Relaxed surfaces of Sc5La3O12 (Pm)

Miller indices refer to the conventional cell with roughly a = 5.7 Å, b = 8.0 Å, c = 5.6 Å, beta = 90.2°. A slab's termination, or an adsorbate's site, needn't be the most stable one. Unless it was free, the lattice is the bulk crystal's, which may come from another functional.

A (100) slab (6 La, 24 O and 10 Sc atoms), relaxed in r2SCAN with the first 16 atoms held:
40
Lattice="5.5749 0 0 0 8.0473 0 0 0 26.3754" pbc="T T F"
O 0.428 0 11.216
La 2.634 4.024 11.419
Sc 5.505 1.969 11.685
Sc 5.505 6.079 11.685
O 4.974 4.024 11.921
La 2.738 0 11.967
O 1.634 2.356 12.818
O 1.634 5.692 12.818
O 4.475 1.411 13.558
O 4.475 6.636 13.558
La 5.534 4.024 14.323
O 1.833 0 14.372
Sc 2.667 1.965 14.584
Sc 2.667 6.082 14.584
O 3.196 4.024 14.673
Sc 5.419 0 14.822
O 4.776 1.593 8.148
O 4.776 6.454 8.148
O 2.083 0 8.627
La 5.548 4.024 8.639
O 3.174 4.024 8.712
Sc 2.945 1.873 8.887
Sc 2.945 6.174 8.887
Sc 0.113 0 9.007
O 1.123 2.507 9.984
O 1.123 5.54 9.984
O 3.718 1.729 10.695
O 3.718 6.319 10.695
O 0.997 2.458 15.69
O 0.997 5.589 15.69
O 3.73 1.605 16.336
O 3.73 6.442 16.336
O 0.264 0 16.991
Sc 5.524 2.082 17.313
La 2.58 4.024 17.283
Sc 5.524 5.966 17.313
O 4.893 4.024 17.584
La 2.49 0 17.696
O 1.648 2.099 18.379
O 1.648 5.948 18.379

A (010) slab (12 La, 48 O and 20 Sc atoms), relaxed in r2SCAN with the first 38 atoms held:
80
Lattice="5.5749 0 0 -0.1164 11.4755 0 0 0 31.7347" pbc="T T F"
O 3.312 0.095 13.255
La 2.692 2.579 13.255
O 5.032 3.081 13.255
La 0.018 5.483 13.255
O 3.254 5.832 13.255
La 2.634 8.316 13.255
O 4.974 8.819 13.255
La -0.041 11.221 13.255
O 1.136 1.172 14.806
O 1.077 6.91 14.806
O 1.692 3.977 14.923
O 1.634 9.715 14.923
Sc 2.784 0.006 15.313
Sc -0.012 2.845 15.31
Sc 2.725 5.744 15.313
Sc -0.07 8.583 15.31
O 3.855 1.744 15.662
O 3.796 7.482 15.662
O 4.533 4.717 15.867
O 4.475 10.455 15.867
Sc 5.535 0.244 17.278
O 0.487 2.376 17.278
La 2.796 3.127 17.278
O 1.891 5.532 17.278
Sc 5.477 5.981 17.278
O 0.428 8.114 17.278
La 2.738 8.864 17.278
O 1.833 11.27 17.278
O 4.533 4.717 18.689
O 4.475 10.455 18.689
O 3.855 1.744 18.894
O 3.796 7.482 18.894
Sc 2.784 0.006 19.244
Sc -0.012 2.845 19.247
Sc 2.725 5.744 19.244
Sc -0.07 8.583 19.247
O 1.692 3.977 19.634
O 1.634 9.715 19.634
O 4.775 5.19 7.964
La 3.529 3.659 8.706
O 0.041 2.306 9.154
O 0.415 8.111 9.21
O 1.907 11.143 9.225
O 2.044 5.45 9.297
La 2.537 8.859 9.327
Sc 0.162 6.044 9.419
Sc 0.265 0.433 9.716
O 4.461 10.448 10.567
O 4.539 4.725 10.676
O 3.674 7.578 10.899
O 3.762 1.837 10.995
Sc 2.89 0.065 11.134
Sc 5.535 2.932 11.173
Sc 2.717 5.69 11.208
Sc 5.438 8.586 11.178
O 1.021 1.074 11.501
O 1.621 9.691 11.531
O 0.99 6.87 11.594
O 1.579 4.051 11.77
O 1.141 1.185 19.782
O 1.105 6.917 19.766
O 3.309 0.05 21.263
La 2.689 2.64 21.325
O 5.039 3.141 21.337
O 3.199 5.601 21.316
O 5.036 8.612 21.272
La -0.013 11.163 21.335
La 0.011 5.642 21.366
La 2.653 8.504 21.368
O 1.223 1.22 22.796
O 1.405 7.132 22.859
O 1.381 9.907 22.864
O 1.375 4.191 23.103
Sc 0.009 2.641 23.217
Sc 2.689 5.767 23.241
Sc 5.428 8.514 23.289
Sc 2.787 11.422 23.259
O 3.863 1.77 23.533
O 4.355 6.776 23.513
O 4.171 10.035 23.457

A (121) slab (12 La, 48 O and 20 Sc atoms), relaxed in r2SCAN with the first 31 atoms held:
80
Lattice="8.0408 0 0 -0.2295 11.3165 0 0 0 26.7843" pbc="T T F"
O 0.041 2.817 11.469
La 7.995 0.241 11.869
La 3.9 0.152 11.959
O -0.039 7.722 12.032
Sc 1.96 8.518 12.016
Sc 5.944 8.524 12.014
Sc 2.038 2.927 12.075
Sc 6.095 2.925 12.081
Sc 0.202 5.623 12.148
O 3.947 9.131 12.117
La 4.178 5.577 12.195
O 4.096 2.918 12.877
O 6.528 4.846 12.934
O 1.653 1.24 13.231
O 2.45 6.876 13.179
O 6.485 10.136 13.306
O 1.354 4.308 13.478
O 6.585 1.78 13.736
O 5.559 7.387 13.714
O 1.653 9.673 13.775
O 4.176 0.02 14.298
La 3.86 8.76 14.698
Sc 2.038 5.727 14.843
Sc 6.095 5.721 14.845
La 7.806 8.671 14.788
Sc 2.189 0.128 14.91
Sc 6.173 0.13 14.903
O 4.096 4.925 14.861
O 0.041 6.334 14.946
La 0.272 2.78 15.024
Sc 4.337 2.826 14.977
O 1.149 9.719 8.063
O 5.791 1.915 8.197
O 1.692 3.836 8.335
O 5.705 7.797 8.391
O 3.957 5.384 8.671
La 3.906 3.051 8.965
La 7.806 2.986 9.141
Sc 6.012 0.222 9.203
Sc 5.779 5.963 9.235
Sc 1.776 11.126 9.181
Sc 2.022 5.635 9.267
La -0.058 8.422 9.276
O 3.88 10.635 9.273
O 0.039 0.627 9.371
O -0.118 5.849 9.621
Sc 4.284 8.608 9.564
O 2.428 7.625 10.028
O 5.628 4.076 10.345
O 2.623 1.669 10.449
O 6.226 9.702 10.355
O 5.244 7.054 10.806
O 1.436 10.194 10.913
O 5.777 1.168 10.977
O 2.214 4.753 11.035
O 0.191 0.206 15.636
O 2.607 2.026 15.763
O 6.372 3.959 15.874
O 5.724 9.685 15.924
O 2.642 7.288 16.074
O 5.416 1.46 16.345
O 2.457 10.161 16.474
O 1.641 4.509 16.596
O 5.837 6.919 16.662
O 0.092 8.485 17.404
O 0.013 2.32 17.566
Sc 2.171 2.728 17.62
La 0.009 5.956 17.605
Sc 0.262 0.303 17.686
Sc 6.116 3.101 17.653
La 4.032 5.722 17.706
Sc 2.187 8.413 17.682
Sc 6.078 8.865 17.675
La 4.004 11.298 17.829
O 4.039 3.305 17.944
O 4.127 8.905 18.281
O 2.102 0.85 18.433
O 6.422 10.786 18.401
O 6.311 4.832 18.575
O 2.087 6.647 18.639

A (001) slab (6 La, 24 O and 10 Sc atoms), relaxed in r2SCAN with the first 15 atoms held:
40
Lattice="5.7381 0 0 0 8.0473 0 0 0 26.0804" pbc="T T F"
La 2.495 4.024 11.532
La 3.041 0 11.641
Sc 5.659 1.965 11.597
Sc 5.659 6.082 11.597
O 0.005 4.024 12.127
O 1.648 1.616 12.686
O 1.648 6.431 12.686
O 4.615 1.411 13.395
O 4.615 6.636 13.395
O 2.973 4.024 13.876
Sc 0.131 0 14.351
Sc 2.732 1.969 14.405
Sc 2.732 6.079 14.405
La 5.37 4.024 14.462
O 2.258 0 14.899
O 4.869 1.609 8.139
O 4.869 6.439 8.139
O 3.125 4.024 8.394
La 5.597 4.024 8.691
Sc 3.009 1.99 8.846
Sc 3.009 6.057 8.846
Sc 0.115 0 8.855
O 2.23 0 8.897
O 1.149 2.506 9.943
O 1.149 5.541 9.943
O 3.826 2.229 10.648
O 3.826 5.819 10.648
O 5.496 0 10.86
O 0.992 2.401 15.429
O 0.992 5.646 15.429
O 3.784 2.325 16.178
O 3.784 5.723 16.178
O 5.463 0 16.453
Sc 5.675 2.031 17.06
Sc 5.675 6.017 17.06
La 2.668 0 17.207
La 2.422 4.024 17.303
O 5.654 4.024 17.464
O 1.648 1.812 18.116
O 1.648 6.235 18.116
